Relaxed structures: P42/mnm MnO2(100) on P42/mnm TiO2(100)

1 cell of MnO2(100) on 1 of TiO2(100), with [001] along [001]; the film is strained by +4.7% and +3.3% in the plane and −4.3% along its normal. The learned potential PET-MAD placed the film on the substrate, for up to three pairs of terminations. DFT then relaxed up to 6 Å on each side of the interface, with the rest of the substrate held and the rest of the film rigid, and the same atoms of each slab alone.

The interface (10 Mn, 36 O and 8 Ti atoms), relaxed in r2SCAN+rVV10:
54
Lattice="2.9574 0 0 0 4.5875 0 0 0 53.76" pbc="T T F"
O 2.956 1.715 7.323
Ti 1.475 2.211 8.298
O 0.003 3.413 9.079
O 1.48 1.005 9.666
Ti 2.948 4.555 10.539
O 1.478 3.74 11.434
O 0.001 1.45 11.948
Ti 1.479 2.294 12.853
O 0 3.192 13.751
O 1.479 0.898 14.249
Ti 0 0 15.147
O 1.479 3.689 16.045
O 0 1.396 16.542
Ti 1.479 2.294 17.44
O 0 3.192 18.338
O 1.479 0.898 18.836
Ti 0 0 19.734
O 1.476 3.684 20.63
O 2.953 1.39 21.132
Ti 1.47 2.299 22.026
O 2.952 3.182 22.925
O 1.472 0.876 23.425
Ti 2.952 0.011 24.327
O 1.473 3.7 25.233
O 2.953 1.484 25.647
Mn 1.474 2.312 26.523
O 2.953 3.146 27.392
O 1.475 0.84 27.726
Mn 2.954 0.019 28.603
O 1.476 3.792 29.484
O 2.954 1.5 29.797
Mn 1.476 2.312 30.674
O 2.954 3.112 31.578
O 1.476 0.819 31.867
Mn 2.954 0.019 32.77
O 1.476 3.808 33.676
O 2.954 1.513 33.962
Mn 1.476 2.312 34.867
O 2.954 3.112 35.771
O 1.476 0.819 36.06
Mn 2.954 0.019 36.963
O 1.476 3.808 37.869
O 2.954 1.513 38.156
Mn 1.476 2.312 39.061
O 2.954 3.112 39.965
O 1.476 0.819 40.254
Mn 2.954 0.019 41.156
O 1.475 3.789 42.054
O 0 1.487 42.392
Mn 1.478 2.312 43.272
O 2.956 3.185 44.137
O 1.48 1.001 44.59
Mn 2.954 4.515 45.396
O 1.475 4.043 46.369

The strained slab of P42/mnm MnO2(100) alone (10 Mn and 20 O atoms), relaxed in r2SCAN+rVV10:
30
Lattice="2.9574 0 0 0 4.5875 0 0 0 34.56" pbc="T T F"
O 0 1.696 6.976
Mn 1.478 2.243 7.911
O 2.957 3.256 8.682
O 1.478 0.857 9.07
Mn 2.957 0.008 9.949
O 1.478 3.796 10.824
O 2.957 1.515 11.156
Mn 1.478 2.314 12.039
O 2.957 3.114 12.943
O 1.478 0.821 13.232
Mn 2.957 0.021 14.134
O 1.478 3.809 15.04
O 2.957 1.515 15.327
Mn 1.478 2.314 16.232
O 2.957 3.114 17.136
O 1.478 0.821 17.425
Mn 2.957 0.021 18.328
O 1.478 3.809 19.234
O 2.957 1.515 19.52
Mn 1.478 2.314 20.425
O 2.957 3.114 21.329
O 1.478 0.821 21.618
Mn 2.957 0.021 22.521
O 1.477 3.791 23.418
O 0.003 1.489 23.757
Mn 1.481 2.314 24.636
O 0.001 3.187 25.502
O 1.483 1.003 25.954
Mn 2.956 4.517 26.761
O 1.477 4.045 27.734
